Relaxed structures from a DFT study of these cases:
- H2 adsorbed on β-Si3N4(0001) with 6.0 OH and 6.0 NH per nm², carrying the product of O-H* + Ru(tmm)(CO)3 → O-Ru(CO)3(tmm·H)*
- the reaction Ru(CO)3(tmm·H)* + H2 → RuH(CO)3(tmm·H)* + H* (with that H on an atom that held the fragment) on β-Si3N4(0001) with 6.0 OH and 6.0 NH per nm², carrying the product of O-H* + Ru(tmm)(CO)3 → O-Ru(CO)3(tmm·H)*
- the reaction Ru(CO)3(tmm·H)* + H2 → Ru(CO)2(tmm·H)(H2)* + CO on β-Si3N4(0001) with 6.0 OH and 6.0 NH per nm², carrying the product of O-H* + Ru(tmm)(CO)3 → O-Ru(CO)3(tmm·H)*
- the reaction Ru(CO)3(tmm·H)* + H2 → RuH(CO)3* + tmm·H2 on β-Si3N4(0001) with 6.0 OH and 6.0 NH per nm², carrying the product of O-H* + Ru(tmm)(CO)3 → O-Ru(CO)3(tmm·H)*

They can include metastable forms and reference structures, such as a clean host or a free molecule. Learned potentials proposed many of the starting structures, and made any amorphous part.

A slab (C7H44N60O12RuSi45), relaxed in r2SCAN+rVV10 with the first 60 atoms held:
169
Lattice="13.1581 0 0 -6.5791 11.3953 0 0 0 27.5" pbc="T T F"
H 10.907 0.976 6
H 6.859 1.361 6
H 1.971 1.461 6
H 4.328 4.775 6
H 0.28 5.159 6
H 8.55 5.26 6
H -2.251 8.573 6
H 6.859 8.958 6
H 1.971 9.058 6
H 4.546 1.866 6.36
H -0.657 2.727 6.36
H 9.269 3.005 6.359
H -2.033 5.664 6.36
H 5.922 6.525 6.36
H 2.689 6.803 6.359
H 4.546 9.463 6.36
H -0.657 10.323 6.36
H -3.89 10.602 6.359
N 8.772 0 7.197
Si 10.487 0.212 7.197
Si 7.731 1.379 7.197
Si 1.52 2.207 7.197
N -0.203 2.392 7.197
N 4.609 2.426 7.197
N 8.752 2.779 7.197
N 2.193 3.798 7.197
Si 3.908 4.011 7.197
Si 1.152 5.177 7.197
Si 8.099 6.006 7.197
N -1.97 6.225 7.197
N 6.376 6.191 7.197
N 2.173 6.577 7.197
N -4.386 7.597 7.197
Si -2.672 7.809 7.197
Si 7.731 8.975 7.197
Si 1.52 9.804 7.197
N -0.203 9.989 7.197
N 4.609 10.023 7.197
N -4.406 10.375 7.197
N 4.386 0 8.649
N 10.985 1.02 8.649
N 1.97 1.372 8.649
N 6.783 1.406 8.649
Si 5.059 1.591 8.649
Si -1.152 2.42 8.649
Si 9.251 3.586 8.649
N -2.193 3.799 8.649
N 4.406 4.818 8.649
N 0.203 5.205 8.649
N 8.549 5.171 8.649
Si -1.52 5.389 8.649
Si 5.427 6.218 8.649
Si 2.672 7.384 8.649
N 4.386 7.597 8.649
N -2.173 8.617 8.649
N 1.97 8.969 8.649
N 6.782 9.003 8.649
Si 5.059 9.188 8.649
Si -1.152 10.017 8.649
Si -3.908 11.183 8.649
N 8.771 0.001 10.123
Si 10.493 0.196 10.096
Si 7.738 1.392 10.098
Si 1.513 2.21 10.118
N -0.216 2.391 10.102
N 4.613 2.412 10.095
N 8.765 2.791 10.099
N 2.195 3.803 10.119
Si 3.914 3.998 10.093
Si 1.161 5.19 10.093
Si 8.085 6.008 10.097
N -1.971 6.206 10.093
N 6.36 6.194 10.096
N 2.183 6.592 10.099
N -4.385 7.596 10.118
Si -2.667 7.797 10.1
Si 7.736 8.985 10.1
Si 1.5 9.808 10.097
N -0.224 9.995 10.101
N 4.612 10.003 10.098
N -4.401 10.392 10.106
N 11 0.985 11.55
N 4.424 4.794 11.54
N 0.212 5.233 11.537
Si -1.511 5.377 11.549
N 6.79 8.975 11.543
N 4.379 0.005 11.644
N 1.96 1.407 11.59
N 6.796 1.436 11.55
Si 5.071 1.584 11.555
Si -1.156 2.395 11.565
Si 9.245 3.603 11.562
N 8.52 5.173 11.55
Si 5.416 6.209 11.555
Si 2.659 7.409 11.561
N -2.168 8.592 11.554
N 1.934 8.976 11.551
Si 5.079 9.173 11.556
Si -1.179 10.008 11.562
Si -3.93 11.215 11.573
N 10.967 3.786 11.654
N 4.377 7.591 11.657
N -2.043 6.22 12.945
N -4.47 10.371 12.944
Si 10.463 0.206 13.007
Si 7.726 1.364 13.017
N -0.17 2.429 12.988
N 4.553 2.435 12.966
N 8.765 2.731 12.971
Si 3.894 4.023 12.998
Si 1.143 5.173 12.997
Si 8.119 6.028 13.013
N 6.412 6.228 12.967
N 2.168 6.549 12.972
Si -2.684 7.818 13.025
Si 7.733 8.978 13.017
Si 1.523 9.816 13.017
N -0.179 10.024 12.968
N 4.552 10.022 12.96
Si 1.547 2.212 13.097
N 2.193 3.83 13.142
N 8.763 0.001 13.154
N -4.386 7.611 13.153
H 4.023 1.822 13.591
H 9.54 2.63 13.626
H -0.483 3.186 13.596
H -2.514 5.6 13.603
H 2.943 6.446 13.628
H 6.111 6.956 13.616
H 4.093 9.398 13.622
H -0.491 10.733 13.632
H -4.397 10.946 13.783
H 11.851 1.422 14.133
H 5.97 1.961 14.143
H 5.323 5.204 14.143
H 8.452 4.236 14.223
H -0.613 5.749 14.168
H 1.856 8.034 14.241
H -1.228 8.936 14.181
H 6.026 9.588 14.233
O 10.956 1.066 14.299
O 6.721 1.358 14.307
O 4.417 4.873 14.289
O 0.135 5.134 14.286
O 8.629 5.187 14.317
O -2.111 8.563 14.346
O 2.036 8.985 14.326
O 6.76 8.958 14.333
O 2.062 1.454 14.421
H 4.191 0.064 15
H -3.58 10.218 15.456
C -2.847 10.924 15.83
C 2.218 4.074 16.074
C -0.093 2.502 16.205
O 2.408 5.19 16.192
O -1.189 2.809 16.265
H -2.062 10.333 16.311
Ru 1.797 2.22 16.418
H 4.749 1.859 16.584
C 3.181 0.432 16.874
H -5.218 10.711 16.998
C 3.863 1.633 17.169
C 1.906 0.157 17.412
H 3.874 2.04 18.172
C 1.544 2.781 18.166
H 1.669 0.389 18.443
H 11.926 0.72 18.598
O 1.375 3.138 19.239
H 12.112 1.014 19.254

A slab (C6H44N60O11RuSi45), relaxed in r2SCAN+rVV10 with the first 60 atoms held:
167
Lattice="13.1581 0 0 -6.5791 11.3953 0 0 0 27.5" pbc="T T F"
H 10.907 0.976 6
H 6.859 1.361 6
H 1.971 1.461 6
H 4.328 4.775 6
H 0.28 5.159 6
H 8.55 5.26 6
H -2.251 8.573 6
H 6.859 8.958 6
H 1.971 9.058 6
H 4.546 1.866 6.36
H -0.657 2.727 6.36
H 9.269 3.005 6.359
H -2.033 5.664 6.36
H 5.922 6.525 6.36
H 2.689 6.803 6.359
H 4.546 9.463 6.36
H -0.657 10.323 6.36
H -3.89 10.602 6.359
N 8.772 0 7.197
Si 10.487 0.212 7.197
Si 7.731 1.379 7.197
Si 1.52 2.207 7.197
N -0.203 2.392 7.197
N 4.609 2.426 7.197
N 8.752 2.779 7.197
N 2.193 3.798 7.197
Si 3.908 4.011 7.197
Si 1.152 5.177 7.197
Si 8.099 6.006 7.197
N -1.97 6.225 7.197
N 6.376 6.191 7.197
N 2.173 6.577 7.197
N -4.386 7.597 7.197
Si -2.672 7.809 7.197
Si 7.731 8.975 7.197
Si 1.52 9.804 7.197
N -0.203 9.989 7.197
N 4.609 10.023 7.197
N -4.406 10.375 7.197
N 4.386 0 8.649
N 10.985 1.02 8.649
N 1.97 1.372 8.649
N 6.783 1.406 8.649
Si 5.059 1.591 8.649
Si -1.152 2.42 8.649
Si 9.251 3.586 8.649
N -2.193 3.799 8.649
N 4.406 4.818 8.649
N 0.203 5.205 8.649
N 8.549 5.171 8.649
Si -1.52 5.389 8.649
Si 5.427 6.218 8.649
Si 2.672 7.384 8.649
N 4.386 7.597 8.649
N -2.173 8.617 8.649
N 1.97 8.969 8.649
N 6.782 9.003 8.649
Si 5.059 9.188 8.649
Si -1.152 10.017 8.649
Si -3.908 11.183 8.649
N 8.773 0 10.124
Si 10.494 0.199 10.096
Si 7.74 1.391 10.096
Si 1.513 2.208 10.114
N -0.216 2.397 10.1
N 4.615 2.412 10.095
N 8.769 2.789 10.098
N 2.195 3.801 10.117
Si 3.913 3.998 10.097
Si 1.161 5.187 10.096
Si 8.084 6.007 10.097
N -1.966 6.209 10.097
N 6.357 6.188 10.099
N 2.184 6.59 10.098
N -4.385 7.595 10.118
Si -2.666 7.798 10.101
Si 7.738 8.983 10.095
Si 1.501 9.806 10.097
N -0.224 9.994 10.102
N 4.61 10.003 10.098
N -4.399 10.387 10.102
N 11.008 0.991 11.548
N 6.798 1.431 11.546
N 0.219 5.229 11.545
N 8.524 5.171 11.547
N 1.939 8.972 11.55
N 6.787 8.975 11.534
N 1.952 1.393 11.575
Si 5.072 1.586 11.556
Si -1.153 2.408 11.563
Si 9.253 3.605 11.557
N 4.413 4.79 11.551
Si -1.502 5.392 11.561
Si 5.414 6.198 11.563
Si 2.66 7.4 11.561
N -2.17 8.596 11.555
Si 5.076 9.17 11.552
Si -1.179 10.008 11.564
Si -3.932 11.205 11.571
N 4.378 0.005 11.651
N -2.186 3.8 11.659
N 4.38 7.589 11.662
N -4.462 10.332 12.931
Si 10.47 0.217 13.006
Si 7.74 1.363 13.005
N -0.177 2.428 12.995
N 4.561 2.436 12.968
N 8.772 2.73 12.96
Si 3.878 4.013 13.013
Si 1.155 5.156 13.007
Si 8.117 6.009 13.016
N -2.021 6.25 12.961
N 6.41 6.202 12.972
N 2.177 6.535 12.971
Si -2.696 7.836 13.03
Si 7.726 8.95 13.004
Si 1.526 9.813 13.013
N -0.175 10.02 12.969
N 4.561 10.024 12.97
Si 1.544 2.179 13.092
N 2.183 3.797 13.143
N 2.195 11.391 13.148
N 8.766 7.592 13.153
H 4.047 1.812 13.593
H 9.542 2.636 13.622
H -0.45 3.216 13.586
H -2.478 5.628 13.627
H 2.955 6.432 13.623
H 6.112 6.922 13.63
H 4.038 9.405 13.592
H -0.481 10.734 13.63
H -4.273 10.849 13.787
H 11.814 1.543 14.057
H 5.923 9.461 14.098
H 6 1.958 14.155
H 8.453 4.225 14.236
H 5.267 5.188 14.224
H -0.567 5.77 14.215
H 1.873 8.026 14.222
H -1.288 8.969 14.248
O 10.962 1.106 14.286
O 6.757 1.36 14.304
O 4.353 4.872 14.321
O 0.164 5.135 14.305
O 8.637 5.175 14.32
O 6.714 8.917 14.293
O 2.051 8.978 14.315
O 2.066 1.347 14.357
O -2.195 8.641 14.356
H 4.32 0.101 14.993
H 12.967 0.25 15.151
H -6.253 10.983 15.221
H 4.439 1.749 15.681
C 4.379 0.687 15.91
H -3.636 9.838 16.014
Ru 1.115 0.836 16.202
C 0.07 2.431 16.295
H 5.304 0.408 16.423
O -0.597 3.332 16.501
C 3.244 0.397 16.831
C -3.983 10.551 16.756
H 3.156 2.436 17.485
C 2.706 1.458 17.611
H -4.472 10.118 17.619
C 0.204 0.251 17.692
H 2.314 1.268 18.603
O 6.202 11.277 18.609

A slab (C7H42N60O12RuSi45), relaxed in r2SCAN+rVV10 with the first 60 atoms held:
167
Lattice="13.1581 0 0 -6.5791 11.3953 0 0 0 27.5" pbc="T T F"
H 10.907 0.976 6
H 6.859 1.361 6
H 1.971 1.461 6
H 4.328 4.775 6
H 0.28 5.159 6
H 8.55 5.26 6
H -2.251 8.573 6
H 6.859 8.958 6
H 1.971 9.058 6
H 4.546 1.866 6.36
H -0.657 2.727 6.36
H 9.269 3.005 6.359
H -2.033 5.664 6.36
H 5.922 6.525 6.36
H 2.689 6.803 6.359
H 4.546 9.463 6.36
H -0.657 10.323 6.36
H -3.89 10.602 6.359
N 8.772 0 7.197
Si 10.487 0.212 7.197
Si 7.731 1.379 7.197
Si 1.52 2.207 7.197
N -0.203 2.392 7.197
N 4.609 2.426 7.197
N 8.752 2.779 7.197
N 2.193 3.798 7.197
Si 3.908 4.011 7.197
Si 1.152 5.177 7.197
Si 8.099 6.006 7.197
N -1.97 6.225 7.197
N 6.376 6.191 7.197
N 2.173 6.577 7.197
N -4.386 7.597 7.197
Si -2.672 7.809 7.197
Si 7.731 8.975 7.197
Si 1.52 9.804 7.197
N -0.203 9.989 7.197
N 4.609 10.023 7.197
N -4.406 10.375 7.197
N 4.386 0 8.649
N 10.985 1.02 8.649
N 1.97 1.372 8.649
N 6.783 1.406 8.649
Si 5.059 1.591 8.649
Si -1.152 2.42 8.649
Si 9.251 3.586 8.649
N -2.193 3.799 8.649
N 4.406 4.818 8.649
N 0.203 5.205 8.649
N 8.549 5.171 8.649
Si -1.52 5.389 8.649
Si 5.427 6.218 8.649
Si 2.672 7.384 8.649
N 4.386 7.597 8.649
N -2.173 8.617 8.649
N 1.97 8.969 8.649
N 6.782 9.003 8.649
Si 5.059 9.188 8.649
Si -1.152 10.017 8.649
Si -3.908 11.183 8.649
N 8.771 0.001 10.123
Si 10.493 0.196 10.096
Si 7.738 1.392 10.098
Si 1.513 2.21 10.118
N -0.215 2.392 10.102
N 4.613 2.411 10.095
N 8.764 2.791 10.099
N 2.195 3.804 10.119
Si 3.914 3.998 10.093
Si 1.161 5.19 10.093
Si 8.086 6.008 10.097
N -1.971 6.207 10.093
N 6.36 6.193 10.096
N 2.183 6.593 10.1
N -4.385 7.596 10.117
Si -2.667 7.797 10.1
Si 7.736 8.984 10.099
Si 1.5 9.808 10.097
N -0.224 9.995 10.102
N 4.612 10.003 10.099
N -4.402 10.392 10.106
N 11.001 0.987 11.549
N 6.795 1.434 11.55
N 4.424 4.795 11.54
N 0.212 5.233 11.537
N 8.521 5.173 11.549
Si -1.511 5.377 11.549
N 6.79 8.97 11.542
N 4.377 0.004 11.646
N 1.961 1.408 11.59
Si 5.069 1.583 11.555
Si -1.155 2.396 11.565
Si 9.245 3.602 11.562
Si 5.417 6.209 11.556
Si 2.659 7.408 11.561
N -2.169 8.593 11.554
N 1.936 8.977 11.551
Si 5.08 9.173 11.556
Si -1.179 10.008 11.562
Si -3.933 11.214 11.573
N 10.967 3.786 11.654
N 4.378 7.592 11.659
N -2.043 6.22 12.945
N -4.484 10.375 12.943
Si 10.466 0.207 13.007
Si 7.727 1.363 13.016
N -0.169 2.43 12.988
N 4.553 2.435 12.966
N 8.763 2.733 12.971
Si 3.894 4.023 12.998
Si 1.143 5.173 12.996
Si 8.12 6.027 13.013
N 6.413 6.224 12.967
N 2.167 6.549 12.973
Si -2.684 7.817 13.025
Si 7.73 8.975 13.017
Si 1.525 9.817 13.017
N -0.177 10.024 12.968
N 4.563 10.027 12.962
Si 1.547 2.212 13.097
N 2.193 3.83 13.142
N 8.766 0.001 13.153
N -4.386 7.611 13.153
H 4.023 1.824 13.592
H 9.539 2.63 13.625
H -0.482 3.186 13.598
H -2.513 5.6 13.603
H 2.941 6.445 13.629
H 6.112 6.95 13.618
H 4.101 9.403 13.623
H -0.489 10.732 13.632
H -4.407 10.947 13.783
H 11.85 1.426 14.135
H 5.97 1.959 14.141
H 5.324 5.201 14.144
H 8.454 4.236 14.224
H -0.614 5.748 14.167
H 1.856 8.035 14.242
H -1.225 8.934 14.18
H 6.029 9.584 14.24
O 10.955 1.071 14.298
O 6.722 1.356 14.306
O 4.417 4.872 14.29
O 0.133 5.133 14.285
O 8.631 5.187 14.317
O -2.11 8.564 14.345
O 6.759 8.95 14.335
O 2.038 8.986 14.326
O 2.064 1.455 14.421
H 4.208 0.077 14.988
H -3.561 10.231 15.449
C -2.827 10.937 15.82
C 2.218 4.079 16.069
C -0.083 2.482 16.224
O 2.402 5.197 16.185
O -1.183 2.77 16.3
H -2.039 10.345 16.296
Ru 1.812 2.222 16.419
H 4.767 1.875 16.565
C 3.207 0.443 16.868
H -5.185 10.714 17.006
C 3.887 1.647 17.156
C 1.938 0.162 17.416
H 3.903 2.055 18.159
C 1.573 2.789 18.167
H 1.71 0.393 18.449
O 1.412 3.15 19.24

A slab (C6H44N60O11RuSi45), relaxed in r2SCAN+rVV10 with the first 60 atoms held:
167
Lattice="13.1581 0 0 -6.5791 11.3953 0 0 0 27.5" pbc="T T F"
H 10.907 0.976 6
H 6.859 1.361 6
H 1.971 1.461 6
H 4.328 4.775 6
H 0.28 5.159 6
H 8.55 5.26 6
H -2.251 8.573 6
H 6.859 8.958 6
H 1.971 9.058 6
H 4.546 1.866 6.36
H -0.657 2.727 6.36
H 9.269 3.005 6.359
H -2.033 5.664 6.36
H 5.922 6.525 6.36
H 2.689 6.803 6.359
H 4.546 9.463 6.36
H -0.657 10.323 6.36
H -3.89 10.602 6.359
N 8.772 0 7.197
Si 10.487 0.212 7.197
Si 7.731 1.379 7.197
Si 1.52 2.207 7.197
N -0.203 2.392 7.197
N 4.609 2.426 7.197
N 8.752 2.779 7.197
N 2.193 3.798 7.197
Si 3.908 4.011 7.197
Si 1.152 5.177 7.197
Si 8.099 6.006 7.197
N -1.97 6.225 7.197
N 6.376 6.191 7.197
N 2.173 6.577 7.197
N -4.386 7.597 7.197
Si -2.672 7.809 7.197
Si 7.731 8.975 7.197
Si 1.52 9.804 7.197
N -0.203 9.989 7.197
N 4.609 10.023 7.197
N -4.406 10.375 7.197
N 4.386 0 8.649
N 10.985 1.02 8.649
N 1.97 1.372 8.649
N 6.783 1.406 8.649
Si 5.059 1.591 8.649
Si -1.152 2.42 8.649
Si 9.251 3.586 8.649
N -2.193 3.799 8.649
N 4.406 4.818 8.649
N 0.203 5.205 8.649
N 8.549 5.171 8.649
Si -1.52 5.389 8.649
Si 5.427 6.218 8.649
Si 2.672 7.384 8.649
N 4.386 7.597 8.649
N -2.173 8.617 8.649
N 1.97 8.969 8.649
N 6.782 9.003 8.649
Si 5.059 9.188 8.649
Si -1.152 10.017 8.649
Si -3.908 11.183 8.649
N 8.773 0.001 10.124
Si 10.494 0.198 10.099
Si 7.74 1.392 10.098
Si 1.512 2.212 10.105
N -0.216 2.394 10.1
N 4.617 2.413 10.097
N 8.768 2.79 10.099
N 2.194 3.804 10.116
Si 3.914 3.999 10.096
Si 1.161 5.191 10.094
Si 8.084 6.006 10.098
N -1.969 6.207 10.095
N 6.357 6.191 10.1
N 2.183 6.593 10.101
N -4.385 7.594 10.118
Si -2.667 7.797 10.1
Si 7.737 8.982 10.098
Si 1.501 9.807 10.099
N -0.223 9.994 10.102
N 4.612 10.003 10.1
N -4.398 10.387 10.101
N 4.417 4.793 11.549
N 0.215 5.23 11.539
N 8.519 5.17 11.55
N 6.789 8.979 11.541
N 4.384 0.006 11.648
N 11.003 0.989 11.553
N 1.965 1.396 11.558
N 6.801 1.435 11.551
Si 5.076 1.586 11.557
Si -1.154 2.4 11.566
Si 9.25 3.603 11.56
Si -1.507 5.385 11.555
Si 5.413 6.205 11.563
Si 2.657 7.406 11.565
N -2.167 8.593 11.553
N 1.938 8.977 11.554
Si 5.078 9.174 11.558
Si -1.175 10.006 11.564
Si -3.922 11.205 11.564
N -2.187 3.792 11.66
N 4.377 7.592 11.664
N -4.45 10.338 12.925
Si 10.475 0.215 13.018
Si 7.736 1.365 13.015
Si 1.557 2.199 13.048
N -0.16 2.415 12.984
N 4.563 2.439 12.97
N 8.772 2.731 12.968
Si 3.886 4.02 13.01
Si 1.142 5.162 13.002
Si 8.112 6.014 13.016
N -2.034 6.237 12.953
N 6.405 6.211 12.975
N 2.164 6.541 12.974
Si -2.698 7.827 13.025
Si 7.73 8.963 13.013
Si 1.528 9.82 13.02
N -0.174 10.025 12.969
N 4.563 10.029 12.968
N 2.187 3.812 13.141
N 8.774 0.003 13.159
N 8.762 7.595 13.15
H 4.053 1.811 13.596
H 9.547 2.634 13.624
H -0.45 3.173 13.604
H -2.505 5.615 13.61
H 2.933 6.444 13.637
H 6.105 6.932 13.631
H 4.089 9.406 13.622
H -0.495 10.726 13.637
H -4.21 10.807 13.793
H 11.864 1.444 14.139
H 5.988 1.966 14.157
H 8.451 4.225 14.228
H 5.271 5.19 14.233
H -0.61 5.742 14.173
H -1.281 8.954 14.238
H 6.008 9.573 14.199
O 10.971 1.083 14.31
O 2.1 1.377 14.326
O 6.743 1.366 14.311
O 4.357 4.869 14.325
O 0.128 5.115 14.284
O 8.63 5.176 14.319
H 1.852 8.04 14.253
O 2.045 8.989 14.327
O 6.754 8.96 14.327
O -2.182 8.611 14.35
H -2.543 11.035 15.4
H -0.926 11.307 16.024
H 4.295 2.209 16.093
H -5.321 11.28 16.137
Ru 1.753 1.823 16.288
C 1.875 3.658 16.31
C -1.932 10.982 16.307
O 2.019 4.781 16.472
H -1.893 9.942 16.624
H -4.74 11.257 16.651
C 3.757 1.86 16.978
C 4.114 0.488 17.377
H 3.853 2.582 17.785
C 1.159 1.973 18.031
C 3.974 0.08 18.648
H -2.354 10.466 18.947
O 0.77 2.074 19.107
H 3.611 0.752 19.418

A slab (C6H44N60O11RuSi45), relaxed in r2SCAN+rVV10 with the first 60 atoms held:
167
Lattice="13.1581 0 0 -6.5791 11.3953 0 0 0 27.5" pbc="T T F"
H 10.907 0.976 6
H 6.859 1.361 6
H 1.971 1.461 6
H 4.328 4.775 6
H 0.28 5.159 6
H 8.55 5.26 6
H -2.251 8.573 6
H 6.859 8.958 6
H 1.971 9.058 6
H 4.546 1.866 6.36
H -0.657 2.727 6.36
H 9.268 3.005 6.359
H -2.033 5.664 6.36
H 5.922 6.525 6.36
H 2.69 6.803 6.359
H 4.546 9.463 6.36
H -0.657 10.323 6.36
H -3.89 10.602 6.359
N 8.772 0 7.197
Si 10.487 0.212 7.197
Si 7.731 1.378 7.197
Si 1.52 2.207 7.197
N -0.203 2.392 7.197
N 4.609 2.426 7.197
N 8.752 2.779 7.197
N 2.193 3.798 7.197
Si 3.908 4.011 7.197
Si 1.152 5.177 7.197
Si 8.099 6.006 7.197
N -1.97 6.225 7.197
N 6.376 6.19 7.197
N 2.173 6.577 7.197
N -4.386 7.597 7.197
Si -2.672 7.809 7.197
Si 7.731 8.975 7.197
Si 1.52 9.804 7.197
N -0.203 9.989 7.197
N 4.609 10.023 7.197
N -4.406 10.375 7.197
N 4.386 0 8.649
N 10.985 1.02 8.649
N 1.97 1.372 8.649
N 6.782 1.406 8.649
Si 5.059 1.591 8.649
Si -1.152 2.42 8.649
Si 9.251 3.586 8.649
N -2.193 3.798 8.649
N 4.406 4.818 8.649
N 0.203 5.205 8.649
N 8.549 5.171 8.649
Si -1.52 5.39 8.649
Si 5.427 6.218 8.649
Si 2.672 7.384 8.649
N 4.386 7.597 8.649
N -2.173 8.617 8.649
N 1.97 8.969 8.649
N 6.782 9.003 8.649
Si 5.059 9.188 8.649
Si -1.152 10.017 8.649
Si -3.908 11.183 8.649
N 8.772 0.001 10.125
Si 10.494 0.197 10.098
Si 7.738 1.392 10.099
Si 1.514 2.21 10.113
N -0.214 2.393 10.099
N 4.616 2.414 10.096
N 8.766 2.79 10.098
N 2.195 3.804 10.118
Si 3.914 3.999 10.096
Si 1.162 5.19 10.093
Si 8.083 6.008 10.097
N -1.97 6.208 10.093
N 6.357 6.192 10.099
N 2.183 6.594 10.101
N -4.386 7.595 10.118
Si -2.668 7.798 10.1
Si 7.735 8.983 10.1
Si 1.501 9.807 10.099
N -0.224 9.994 10.103
N 4.611 10.003 10.1
N -4.398 10.387 10.104
N 4.417 4.795 11.548
N 0.213 5.23 11.536
N 8.519 5.172 11.549
Si -1.509 5.379 11.547
N 6.788 8.972 11.542
N 4.382 0.006 11.644
N 11.004 0.987 11.55
N 1.963 1.4 11.574
N 6.799 1.437 11.552
Si 5.072 1.587 11.558
Si -1.153 2.398 11.561
Si 9.249 3.605 11.558
Si 5.413 6.207 11.561
Si 2.656 7.407 11.565
N -2.17 8.594 11.556
N 1.935 8.978 11.555
Si 5.078 9.174 11.559
Si -1.177 10.009 11.564
Si -3.926 11.208 11.571
N -2.187 3.788 11.651
N 4.375 7.592 11.664
N -2.044 6.222 12.943
N -4.468 10.363 12.943
Si 10.47 0.214 13.013
Si 7.735 1.37 13.015
N -0.166 2.424 12.986
N 4.556 2.44 12.97
N 8.774 2.734 12.966
Si 3.884 4.023 13.008
Si 1.141 5.166 12.999
Si 8.114 6.023 13.013
N 6.407 6.218 12.972
N 2.163 6.544 12.975
Si -2.69 7.817 13.025
Si 7.731 8.974 13.016
Si 1.526 9.821 13.02
N -0.177 10.027 12.971
N 4.559 10.029 12.966
Si 1.556 2.198 13.078
N 2.185 3.818 13.145
N 8.77 0.005 13.162
N -4.391 7.606 13.15
H 4.027 1.82 13.59
H 9.551 2.633 13.619
H -0.454 3.203 13.58
H -2.517 5.601 13.598
H 2.936 6.441 13.633
H 6.108 6.943 13.625
H 4.093 9.405 13.623
H -0.497 10.729 13.637
H -4.435 10.971 13.766
H 11.86 1.472 14.065
H 5.991 1.991 14.14
H -0.624 5.748 14.15
H 8.453 4.231 14.217
H 5.28 5.202 14.205
H 1.855 8.037 14.244
H -1.242 8.923 14.212
H 6.02 9.581 14.225
O 10.982 1.093 14.292
O 6.74 1.386 14.31
O 4.368 4.877 14.315
O 0.118 5.126 14.277
O 8.63 5.182 14.316
O 2.04 8.988 14.328
O 6.757 8.956 14.332
O 2.095 1.391 14.361
O -2.13 8.557 14.356
H -3.018 10.524 15.116
H 4.604 0.577 15.218
H -0.007 2.187 15.715
C -2.498 11.203 15.781
H -0.008 1.356 15.904
C 1.901 3.8 16.214
H -1.732 10.614 16.297
Ru 1.605 1.908 16.382
O 2.147 4.902 16.366
H -4.908 10.314 16.57
C 3.211 0.381 16.843
H 4.435 2.132 16.98
C -4.601 11.176 17.154
C 3.56 1.642 17.394
C 0.967 2.243 18.077
H -5.011 11.226 18.155
H 3.376 1.864 18.438
O 0.554 2.452 19.126
